Relaxed structures from a DFT study of Be on Ru's site at the I2 stacking fault on (0001) in Ru (P63/mmc)

They can include metastable forms and reference structures, such as a clean host or a free molecule. Learned potentials proposed many of the starting structures, and made any amorphous part.

A guest at one site (BeRu143), relaxed in r2SCAN:
144
Lattice="8.1128 -4.6839 0 0 9.3679 0 -1.3521 -0.7807 25.6536" pbc="T T T"
Ru 6.763 -3.903 2.09
Ru 2.705 -1.561 2.088
Ru 5.411 -1.561 2.093
Ru 1.353 0.781 2.103
Ru 4.057 0.782 2.09
Ru 6.762 0.782 2.093
Ru 0.001 3.123 2.088
Ru 2.706 3.122 2.09
Ru 5.408 3.123 2.092
Ru 1.354 5.466 2.093
Ru 4.058 5.465 2.093
Ru 0.002 7.808 2.09
Ru 4.06 -2.341 4.226
Ru 6.765 -2.34 4.237
Ru 0.004 0.002 4.225
Ru 2.708 0.002 4.225
Ru 5.412 0.002 4.225
Ru 1.356 2.344 4.225
Ru 4.058 2.343 4.238
Ru 6.764 2.343 4.226
Ru 0.003 4.687 4.226
Ru 2.708 4.686 4.225
Ru 5.411 4.686 4.226
Ru 1.356 7.028 4.237
Ru 6.767 -3.906 6.366
Ru 2.705 -1.556 6.364
Ru 5.411 -1.562 6.374
Ru 1.352 0.781 6.374
Ru 4.052 0.777 6.367
Ru 6.761 0.781 6.364
Ru 0.005 3.12 6.364
Ru 2.699 3.121 6.367
Ru 5.407 3.122 6.371
Ru 1.352 5.467 6.374
Ru 4.057 5.465 6.364
Ru 0.001 7.813 6.366
Ru 4.06 -2.342 8.472
Ru 6.769 -2.345 8.484
Ru 0.022 0.013 8.492
Ru 2.684 0.013 8.494
Ru 5.413 0 8.472
Ru 1.353 2.318 8.494
Ru 4.051 2.339 8.483
Ru 6.76 2.343 8.472
Ru 0.002 4.687 8.472
Ru 2.707 4.688 8.472
Ru 5.409 4.683 8.472
Ru 1.353 7.035 8.484
Ru 6.731 -3.917 10.613
Ru 2.714 -1.579 10.611
Ru 5.395 -1.565 10.607
Ru 4.065 0.765 10.613
Ru 6.752 0.777 10.599
Ru -0.01 3.14 10.611
Ru 2.695 3.137 10.613
Ru 5.402 3.119 10.607
Ru 1.342 5.455 10.607
Ru 4.049 5.459 10.599
Ru -0.027 7.788 10.613
Be 1.351 0.78 10.659
Ru 5.432 -3.112 12.838
Ru 1.359 -0.792 12.82
Ru 4.056 -0.77 12.826
Ru 6.769 -0.788 12.837
Ru -0.007 1.573 12.82
Ru 2.725 1.573 12.82
Ru 5.406 1.571 12.837
Ru 1.361 3.897 12.826
Ru 4.064 3.896 12.837
Ru 6.78 3.915 12.828
Ru 0.021 6.26 12.838
Ru 2.702 6.256 12.837
Ru 4.057 -2.343 14.967
Ru 6.768 -2.348 14.952
Ru 0.004 0.002 14.96
Ru 2.7 0.002 14.96
Ru 5.408 -0.003 14.968
Ru 1.351 2.337 14.96
Ru 4.047 2.336 14.952
Ru 6.757 2.341 14.968
Ru 0 4.685 14.967
Ru 2.702 4.685 14.968
Ru 5.406 4.681 14.968
Ru 1.351 7.035 14.952
Ru 5.409 -3.122 17.077
Ru 1.351 -0.778 17.079
Ru 4.054 -0.779 17.073
Ru 6.761 -0.781 17.077
Ru 0.002 1.559 17.079
Ru 2.702 1.56 17.08
Ru 5.408 1.561 17.077
Ru 1.352 3.9 17.073
Ru 4.056 3.903 17.077
Ru 6.764 3.905 17.072
Ru 0.001 6.246 17.077
Ru 2.704 6.245 17.077
Ru 4.054 -2.344 19.218
Ru 6.757 -2.344 19.215
Ru -0.004 -0.003 19.221
Ru 2.702 -0.002 19.218
Ru 5.405 -0.003 19.22
Ru 1.349 2.341 19.218
Ru 4.053 2.34 19.214
Ru 6.758 2.341 19.218
Ru -0.003 4.683 19.218
Ru 2.7 4.682 19.22
Ru 5.406 4.682 19.218
Ru 1.349 7.024 19.215
Ru 4.055 -0.782 21.35
Ru 1.351 3.903 21.35
Ru 5.407 -3.123 21.355
Ru 1.351 -0.782 21.355
Ru 6.759 -0.781 21.352
Ru -0.001 1.561 21.355
Ru 2.704 1.561 21.356
Ru 5.407 1.56 21.352
Ru 4.055 3.902 21.352
Ru 6.759 3.903 21.351
Ru -0.001 6.244 21.355
Ru 2.703 6.244 21.352
Ru 4.055 -2.343 23.485
Ru 6.758 -2.343 23.482
Ru -0.003 -0.002 23.488
Ru 2.702 -0.001 23.484
Ru 5.406 -0.002 23.486
Ru 1.35 2.341 23.484
Ru 4.055 2.341 23.482
Ru 6.759 2.34 23.483
Ru -0.002 4.683 23.485
Ru 2.701 4.682 23.486
Ru 5.406 4.683 23.483
Ru 1.35 7.024 23.482
Ru 5.41 -3.122 25.616
Ru -1.35 -0.779 25.611
Ru 1.354 -0.78 25.613
Ru 4.059 -0.779 25.614
Ru 6.762 -0.78 25.616
Ru 0.002 1.562 25.613
Ru 2.706 1.562 25.617
Ru 5.411 1.562 25.616
Ru 1.355 3.905 25.614
Ru 4.058 3.905 25.616
Ru 0.001 6.247 25.616
Ru 2.706 6.246 25.616

A guest at one site (BeRu143), relaxed in r2SCAN:
144
Lattice="8.1128 -4.6839 0 0 9.3679 0 -1.3521 -0.7807 25.6536" pbc="T T T"
Ru 6.762 -3.903 2.094
Ru 2.704 -1.559 2.102
Ru 5.41 -1.559 2.091
Ru 1.354 0.782 2.094
Ru 4.058 0.782 2.09
Ru 6.762 0.782 2.089
Ru 0.002 3.121 2.102
Ru 2.706 3.124 2.09
Ru 5.413 3.125 2.104
Ru 1.355 5.465 2.091
Ru 4.058 5.465 2.089
Ru 0.001 7.807 2.094
Ru 4.06 -2.34 4.233
Ru 6.764 -2.339 4.222
Ru 0.004 0.002 4.245
Ru 2.709 0.004 4.224
Ru 5.412 0.003 4.227
Ru 1.358 2.344 4.224
Ru 4.06 2.344 4.232
Ru 6.765 2.342 4.226
Ru 0.004 4.686 4.233
Ru 2.708 4.686 4.227
Ru 5.41 4.688 4.226
Ru 1.356 7.027 4.222
Ru 6.784 -3.917 6.356
Ru 2.7 -1.559 6.365
Ru 5.409 -1.56 6.367
Ru 1.332 0.769 6.358
Ru 4.056 0.78 6.367
Ru 6.761 0.782 6.367
Ru 0 3.118 6.365
Ru 2.703 3.123 6.367
Ru 5.414 3.126 6.367
Ru 1.353 5.465 6.367
Ru 4.057 5.464 6.367
Ru 0 7.833 6.356
Ru 6.78 -2.353 8.475
Ru 4.058 -2.34 8.474
Be -0.001 -0.001 8.505
Ru 2.687 -0.009 8.475
Ru 5.41 0.001 8.472
Ru 1.336 2.332 8.475
Ru 4.058 2.343 8.473
Ru 6.765 2.366 8.476
Ru 0.002 4.685 8.474
Ru 2.706 4.685 8.472
Ru 5.431 4.676 8.476
Ru 1.353 7.048 8.475
Ru 6.747 -3.904 10.623
Ru 2.691 -1.567 10.601
Ru 5.402 -1.571 10.601
Ru 1.352 0.781 10.625
Ru 4.042 0.78 10.601
Ru 6.757 0.778 10.602
Ru -0.011 3.114 10.601
Ru 2.696 3.111 10.601
Ru 5.4 3.118 10.601
Ru 1.34 5.464 10.601
Ru 4.053 5.463 10.602
Ru -0.007 7.795 10.623
Ru 5.429 -3.129 12.802
Ru 1.354 -0.771 12.834
Ru 4.072 -0.779 12.837
Ru 6.769 -0.767 12.836
Ru 0.009 1.558 12.834
Ru 2.691 1.554 12.798
Ru 5.413 1.561 12.836
Ru 1.362 3.916 12.837
Ru 4.058 3.907 12.836
Ru 6.774 3.911 12.838
Ru 2.72 6.245 12.836
Ru 0.005 6.266 12.802
Ru 4.053 -2.342 14.968
Ru 6.755 -2.344 14.966
Ru -0.001 -0.001 14.971
Ru 2.704 0 14.965
Ru 5.407 -0.001 14.96
Ru 1.352 2.341 14.965
Ru 4.055 2.341 14.968
Ru 6.76 2.34 14.965
Ru -0.002 4.681 14.968
Ru 2.702 4.683 14.96
Ru 5.407 4.685 14.965
Ru 1.348 7.022 14.966
Ru 5.408 -3.122 17.078
Ru 1.353 -0.782 17.078
Ru 4.056 -0.781 17.083
Ru 6.76 -0.781 17.081
Ru -0.001 1.562 17.078
Ru 2.705 1.562 17.075
Ru 5.407 1.561 17.08
Ru 1.351 3.903 17.083
Ru 4.055 3.902 17.08
Ru 6.758 3.902 17.08
Ru 0 6.244 17.078
Ru 2.704 6.245 17.081
Ru 4.052 -2.344 19.22
Ru 6.757 -2.345 19.223
Ru -0.005 -0.003 19.218
Ru 2.7 -0.001 19.219
Ru 5.405 -0.002 19.212
Ru 1.349 2.339 19.219
Ru 4.054 2.341 19.222
Ru 6.757 2.341 19.221
Ru -0.003 4.681 19.22
Ru 2.7 4.682 19.212
Ru 5.406 4.682 19.221
Ru 1.347 7.025 19.223
Ru 5.407 -3.122 21.352
Ru 1.351 -0.781 21.355
Ru 4.056 -0.781 21.357
Ru 6.759 -0.782 21.355
Ru -0.001 1.561 21.355
Ru 2.703 1.561 21.352
Ru 5.407 1.559 21.354
Ru 1.351 3.903 21.357
Ru 4.054 3.903 21.354
Ru 6.76 3.903 21.363
Ru -0.001 6.243 21.352
Ru 2.702 6.244 21.355
Ru 4.054 -2.343 23.487
Ru 6.758 -2.343 23.488
Ru -0.002 -0.001 23.481
Ru 2.703 -0.001 23.486
Ru 5.407 -0.001 23.484
Ru 1.351 2.341 23.486
Ru 4.056 2.341 23.489
Ru 6.759 2.341 23.482
Ru -0.002 4.682 23.487
Ru 2.702 4.683 23.484
Ru 5.407 4.683 23.482
Ru 1.349 7.024 23.488
Ru 2.705 -3.121 25.618
Ru 5.412 -3.121 25.612
Ru -1.349 -0.779 25.627
Ru 1.353 -0.779 25.613
Ru 4.059 -0.779 25.618
Ru 0.002 1.561 25.613
Ru 2.708 1.563 25.615
Ru 5.411 1.564 25.613
Ru -1.35 3.904 25.618
Ru 1.355 3.905 25.618
Ru 4.06 3.904 25.613
Ru 0.003 6.247 25.612

A guest at one site (BeRu143), relaxed in r2SCAN:
144
Lattice="8.1128 -4.6839 0 0 9.3679 0 -1.3521 -0.7807 25.6536" pbc="T T T"
Ru 6.763 -3.903 2.093
Ru 2.706 -1.559 2.092
Ru 5.41 -1.561 2.097
Ru 1.354 0.782 2.109
Ru 4.058 0.781 2.093
Ru 6.762 0.782 2.092
Ru 0.002 3.123 2.092
Ru 2.705 3.124 2.093
Ru 5.41 3.123 2.096
Ru 1.354 5.466 2.097
Ru 4.058 5.465 2.092
Ru 0.001 7.809 2.093
Ru 4.061 -2.34 4.226
Ru 6.767 -2.34 4.229
Ru 0.022 0.013 4.224
Ru 2.689 0.013 4.223
Ru 5.412 0.001 4.227
Ru 1.355 2.322 4.223
Ru 4.059 2.344 4.23
Ru 6.763 2.345 4.226
Ru 0.004 4.687 4.226
Ru 2.707 4.687 4.227
Ru 5.412 4.684 4.226
Ru 1.357 7.03 4.229
Be 1.355 0.782 6.339
Ru 6.774 -3.895 6.361
Ru 2.692 -1.555 6.363
Ru 5.407 -1.561 6.362
Ru 4.042 0.789 6.361
Ru 6.761 0.781 6.362
Ru -0.001 3.109 6.363
Ru 2.704 3.106 6.361
Ru 5.41 3.124 6.363
Ru 1.352 5.463 6.362
Ru 4.057 5.465 6.362
Ru 0.014 7.814 6.361
Ru 4.06 -2.341 8.471
Ru 6.764 -2.342 8.47
Ru 0.027 0.016 8.471
Ru 2.676 0.018 8.473
Ru 5.411 -0.002 8.47
Ru 1.354 2.309 8.473
Ru 4.057 2.342 8.468
Ru 6.76 2.343 8.471
Ru 0.002 4.687 8.471
Ru 2.704 4.687 8.47
Ru 5.409 4.683 8.471
Ru 1.354 7.029 8.47
Ru 6.751 -3.924 10.605
Ru 2.709 -1.561 10.608
Ru 5.395 -1.562 10.596
Ru 1.339 0.773 10.589
Ru 4.053 0.759 10.603
Ru 6.748 0.773 10.604
Ru 0.003 3.127 10.608
Ru 2.684 3.13 10.603
Ru 5.405 3.121 10.601
Ru 1.344 5.453 10.596
Ru 4.044 5.458 10.604
Ru -0.022 7.808 10.605
Ru 5.424 -3.118 12.832
Ru 1.361 -0.788 12.839
Ru 4.06 -0.774 12.828
Ru 6.775 -0.781 12.831
Ru -0.002 1.573 12.839
Ru 2.724 1.573 12.842
Ru 5.409 1.566 12.83
Ru 1.36 3.903 12.828
Ru 4.061 3.901 12.83
Ru 6.772 3.91 12.829
Ru 0.011 6.257 12.832
Ru 2.711 6.258 12.831
Ru 4.055 -2.343 14.969
Ru 6.759 -2.343 14.967
Ru -0.001 0 14.968
Ru 2.702 -0.001 14.965
Ru 5.408 -0.001 14.97
Ru 1.35 2.341 14.965
Ru 4.056 2.342 14.968
Ru 6.759 2.34 14.968
Ru -0.002 4.683 14.969
Ru 2.703 4.684 14.97
Ru 5.406 4.683 14.968
Ru 1.35 7.025 14.967
Ru 5.408 -3.124 17.083
Ru 1.351 -0.78 17.082
Ru 4.056 -0.781 17.079
Ru 6.76 -0.78 17.081
Ru 0 1.56 17.082
Ru 2.703 1.561 17.082
Ru 5.409 1.56 17.08
Ru 1.352 3.903 17.079
Ru 4.055 3.904 17.08
Ru 6.761 3.903 17.079
Ru -0.002 6.245 17.083
Ru 2.705 6.244 17.081
Ru 4.054 -2.343 19.222
Ru 6.757 -2.343 19.219
Ru -0.004 -0.003 19.228
Ru 2.702 -0.002 19.221
Ru 5.404 -0.003 19.223
Ru 1.349 2.341 19.221
Ru 4.054 2.34 19.219
Ru 6.757 2.341 19.221
Ru -0.002 4.682 19.222
Ru 2.7 4.682 19.223
Ru 5.406 4.681 19.221
Ru 1.349 7.023 19.219
Ru 5.407 -3.123 21.357
Ru 1.351 -0.781 21.354
Ru 4.055 -0.781 21.357
Ru 6.759 -0.781 21.357
Ru -0.001 1.561 21.354
Ru 2.704 1.561 21.358
Ru 5.407 1.561 21.357
Ru 1.351 3.903 21.357
Ru 4.055 3.903 21.357
Ru 6.76 3.903 21.355
Ru -0.001 6.244 21.357
Ru 2.703 6.244 21.357
Ru 4.055 -2.343 23.489
Ru 6.758 -2.344 23.483
Ru -0.001 -0.001 23.497
Ru 2.701 -0.001 23.484
Ru 5.407 -0.001 23.489
Ru 1.35 2.34 23.484
Ru 4.054 2.341 23.488
Ru 6.759 2.342 23.484
Ru -0.002 4.683 23.489
Ru 2.702 4.683 23.489
Ru 5.408 4.683 23.484
Ru 1.349 7.025 23.483
Ru 2.706 -3.122 25.617
Ru 5.412 -3.122 25.625
Ru -1.35 -0.779 25.617
Ru 1.354 -0.78 25.617
Ru 4.059 -0.779 25.617
Ru 0.002 1.563 25.617
Ru 2.705 1.562 25.625
Ru 5.411 1.562 25.616
Ru -1.351 3.905 25.617
Ru 1.355 3.904 25.617
Ru 4.059 3.905 25.616
Ru 0.003 6.248 25.625

A guest at one site (BeRu143), relaxed in r2SCAN:
144
Lattice="8.1128 -4.6839 0 0 9.3679 0 -1.3521 -0.7807 25.6536" pbc="T T T"
Ru 6.774 -3.893 2.089
Ru 2.692 -1.555 2.089
Ru 5.407 -1.559 2.089
Be 1.355 0.782 2.091
Ru 4.045 0.79 2.089
Ru 6.762 0.782 2.089
Ru -0.001 3.109 2.089
Ru 2.706 3.108 2.089
Ru 5.412 3.125 2.088
Ru 1.353 5.462 2.089
Ru 4.058 5.465 2.089
Ru 0.015 7.813 2.089
Ru 4.06 -2.34 4.219
Ru 6.767 -2.341 4.216
Ru 0.021 0.012 4.223
Ru 2.689 0.013 4.224
Ru 5.412 0.002 4.22
Ru 1.355 2.322 4.224
Ru 4.058 2.343 4.216
Ru 6.764 2.345 4.22
Ru 0.004 4.686 4.219
Ru 2.707 4.686 4.22
Ru 5.412 4.685 4.22
Ru 1.357 7.031 4.216
Ru 1.353 0.781 6.341
Ru 6.762 -3.904 6.358
Ru 2.705 -1.56 6.361
Ru 5.409 -1.562 6.352
Ru 4.056 0.78 6.359
Ru 6.761 0.781 6.359
Ru 0.001 3.123 6.361
Ru 2.704 3.123 6.359
Ru 5.408 3.122 6.354
Ru 1.352 5.466 6.352
Ru 4.057 5.465 6.359
Ru 0.001 7.808 6.358
Ru 4.058 -2.341 8.472
Ru 6.764 -2.342 8.463
Ru 0.002 0.001 8.47
Ru 2.705 0.002 8.472
Ru 5.41 0.001 8.472
Ru 1.354 2.342 8.472
Ru 4.057 2.342 8.463
Ru 6.764 2.343 8.472
Ru 0.001 4.685 8.472
Ru 2.706 4.684 8.472
Ru 5.411 4.686 8.472
Ru 1.354 7.028 8.463
Ru 6.755 -3.913 10.608
Ru 2.698 -1.566 10.61
Ru 5.398 -1.562 10.603
Ru 1.341 0.774 10.594
Ru 4.05 0.772 10.608
Ru 6.75 0.774 10.602
Ru -0.007 3.119 10.61
Ru 2.693 3.122 10.608
Ru 5.402 3.119 10.606
Ru 1.346 5.456 10.603
Ru 4.045 5.459 10.602
Ru -0.011 7.806 10.608
Ru 5.421 -3.118 12.839
Ru 1.365 -0.782 12.837
Ru 4.064 -0.778 12.831
Ru 6.773 -0.779 12.835
Ru 0.005 1.573 12.837
Ru 2.716 1.568 12.839
Ru 5.414 1.569 12.834
Ru 1.359 3.909 12.831
Ru 4.065 3.904 12.834
Ru 6.766 3.906 12.831
Ru 0.01 6.253 12.839
Ru 2.712 6.255 12.835
Ru 4.055 -2.343 14.97
Ru 6.76 -2.343 14.969
Ru -0.002 -0.001 14.973
Ru 2.703 0 14.97
Ru 5.406 -0.002 14.971
Ru 1.351 2.341 14.97
Ru 4.054 2.341 14.97
Ru 6.76 2.341 14.969
Ru -0.001 4.683 14.97
Ru 2.702 4.683 14.971
Ru 5.407 4.684 14.969
Ru 1.351 7.026 14.969
Ru 5.408 -3.123 17.086
Ru 1.351 -0.78 17.081
Ru 4.056 -0.781 17.084
Ru 6.759 -0.78 17.084
Ru 0 1.56 17.081
Ru 2.703 1.561 17.086
Ru 5.409 1.56 17.084
Ru 1.352 3.903 17.084
Ru 4.056 3.904 17.084
Ru 6.761 3.903 17.08
Ru -0.001 6.245 17.086
Ru 2.704 6.244 17.084
Ru 4.054 -2.344 19.225
Ru 6.757 -2.345 19.219
Ru -0.003 -0.002 19.238
Ru 2.7 -0.002 19.221
Ru 5.405 -0.002 19.226
Ru 1.348 2.339 19.221
Ru 4.052 2.34 19.223
Ru 6.758 2.342 19.221
Ru -0.003 4.682 19.225
Ru 2.701 4.682 19.226
Ru 5.407 4.682 19.221
Ru 1.348 7.024 19.219
Ru 5.408 -3.124 21.368
Ru 1.352 -0.782 21.358
Ru 4.056 -0.781 21.357
Ru 6.758 -0.781 21.358
Ru -0.001 1.561 21.358
Ru 2.702 1.56 21.368
Ru 5.408 1.56 21.358
Ru 1.352 3.903 21.357
Ru 4.054 3.903 21.358
Ru 6.759 3.902 21.359
Ru -0.002 6.246 21.368
Ru 2.702 6.243 21.358
Ru 4.055 -2.343 23.494
Ru 6.76 -2.343 23.485
Ru -0.002 -0.001 23.503
Ru 2.702 -0.002 23.487
Ru 5.406 -0.002 23.489
Ru 1.349 2.341 23.487
Ru 4.054 2.341 23.493
Ru 6.758 2.342 23.487
Ru -0.002 4.683 23.494
Ru 2.702 4.682 23.489
Ru 5.407 4.682 23.487
Ru 1.35 7.026 23.485
Ru 2.707 -3.121 25.617
Ru 5.414 -3.122 25.62
Ru -1.331 -0.769 25.613
Ru 1.334 -0.768 25.613
Ru 4.058 -0.78 25.617
Ru 0.002 1.54 25.613
Ru 2.704 1.561 25.62
Ru 5.41 1.563 25.617
Ru -1.349 3.905 25.617
Ru 1.354 3.905 25.617
Ru 4.058 3.904 25.617
Ru 0.003 6.25 25.62

A guest at one site (BeRu143), relaxed in r2SCAN:
144
Lattice="8.1128 -4.6839 0 0 9.3679 0 -1.3521 -0.7807 25.6536" pbc="T T T"
Ru 6.782 -3.914 2.09
Ru 2.703 -1.56 2.083
Ru 5.409 -1.561 2.086
Ru 1.334 0.77 2.089
Ru 4.058 0.783 2.086
Ru 6.763 0.781 2.086
Ru 0.001 3.121 2.083
Ru 2.707 3.122 2.086
Ru 5.411 3.124 2.082
Ru 1.353 5.465 2.086
Ru 4.058 5.467 2.086
Ru 0.002 7.83 2.09
Ru 4.059 -2.34 4.213
Ru 6.763 -2.34 4.222
Ru 0.003 0.002 4.202
Ru 2.707 0.003 4.22
Ru 5.412 0.002 4.219
Ru 1.356 2.343 4.22
Ru 4.06 2.344 4.216
Ru 6.765 2.343 4.22
Ru 0.003 4.685 4.213
Ru 2.708 4.686 4.219
Ru 5.411 4.687 4.22
Ru 1.355 7.027 4.222
Ru 6.761 -3.903 6.358
Ru 2.704 -1.56 6.35
Ru 5.409 -1.56 6.359
Ru 1.352 0.78 6.359
Ru 4.057 0.779 6.359
Ru 6.76 0.781 6.359
Ru 0.001 3.122 6.35
Ru 2.704 3.124 6.359
Ru 5.411 3.124 6.35
Ru 1.354 5.464 6.359
Ru 4.056 5.464 6.359
Ru 0 7.807 6.358
Ru 4.056 -2.341 8.47
Ru 6.762 -2.341 8.475
Ru 0.002 0.001 8.464
Ru 2.705 0.001 8.474
Ru 5.41 0.001 8.47
Ru 1.353 2.342 8.474
Ru 4.059 2.344 8.471
Ru 6.763 2.344 8.474
Ru 0.001 4.683 8.47
Ru 2.706 4.685 8.47
Ru 5.411 4.685 8.474
Ru 1.354 7.027 8.475
Ru 6.749 -3.905 10.609
Ru 2.695 -1.566 10.604
Ru 5.4 -1.567 10.604
Ru 1.346 0.777 10.612
Ru 4.047 0.776 10.604
Ru 6.754 0.777 10.606
Ru -0.009 3.117 10.604
Ru 2.696 3.117 10.604
Ru 5.398 3.116 10.603
Ru 1.343 5.46 10.604
Ru 4.05 5.46 10.606
Ru -0.008 7.798 10.609
Ru 5.416 -3.118 12.834
Ru 1.36 -0.775 12.835
Ru 4.067 -0.774 12.839
Ru 6.768 -0.773 12.838
Ru 0.009 1.566 12.835
Ru 2.709 1.564 12.833
Ru 5.417 1.564 12.836
Ru 1.363 3.909 12.839
Ru 4.063 3.91 12.836
Ru 6.773 3.911 12.846
Ru 0.008 6.249 12.834
Ru 2.714 6.248 12.838
Ru 4.054 -2.342 14.972
Ru 6.759 -2.343 14.973
Ru -0.002 -0.001 14.969
Ru 2.703 -0.001 14.972
Ru 5.407 -0.001 14.971
Ru 1.351 2.341 14.972
Ru 4.056 2.342 14.973
Ru 6.759 2.342 14.968
Ru -0.001 4.682 14.972
Ru 2.703 4.683 14.971
Ru 5.408 4.683 14.968
Ru 1.351 7.025 14.973
Ru 5.409 -3.123 17.081
Ru 1.351 -0.781 17.082
Ru 4.056 -0.781 17.086
Ru 6.76 -0.782 17.086
Ru -0.001 1.56 17.082
Ru 2.705 1.562 17.085
Ru 5.408 1.562 17.082
Ru 1.352 3.903 17.086
Ru 4.057 3.903 17.082
Ru 6.761 3.903 17.096
Ru 0 6.245 17.081
Ru 2.702 6.245 17.086
Ru 4.053 -2.343 19.224
Ru 6.758 -2.346 19.234
Ru -0.003 -0.002 19.225
Ru 2.701 -0.002 19.224
Ru 5.405 -0.002 19.224
Ru 1.349 2.34 19.224
Ru 4.055 2.341 19.234
Ru 6.757 2.339 19.225
Ru -0.003 4.682 19.224
Ru 2.701 4.681 19.224
Ru 5.404 4.682 19.225
Ru 1.347 7.025 19.234
Ru 5.406 -3.124 21.356
Ru 1.351 -0.78 21.358
Ru 4.055 -0.781 21.357
Ru 6.76 -0.782 21.365
Ru -0.001 1.56 21.358
Ru 2.703 1.561 21.364
Ru 5.408 1.56 21.359
Ru 1.351 3.903 21.357
Ru 4.055 3.904 21.359
Ru 6.759 3.902 21.373
Ru -0.002 6.244 21.356
Ru 2.702 6.245 21.365
Ru 4.053 -2.343 23.488
Ru 6.758 -2.347 23.49
Ru -0.022 -0.013 23.484
Ru 2.702 -0.001 23.488
Ru 5.407 -0.002 23.488
Ru 1.351 2.341 23.488
Ru 4.057 2.342 23.491
Ru 6.759 2.365 23.483
Ru -0.002 4.682 23.488
Ru 2.701 4.683 23.488
Ru 5.428 4.671 23.483
Ru 1.346 7.026 23.49
Ru 2.709 -3.122 25.613
Ru 5.424 -3.127 25.613
Ru 1.342 -0.788 25.613
Ru 4.058 -0.779 25.613
Ru -0.012 1.556 25.613
Ru 2.705 1.562 25.613
Ru 5.411 1.579 25.613
Ru -1.35 3.907 25.613
Ru 1.355 3.904 25.613
Ru 4.073 3.897 25.613
Be 6.76 3.903 25.619
Ru 0.004 6.261 25.613
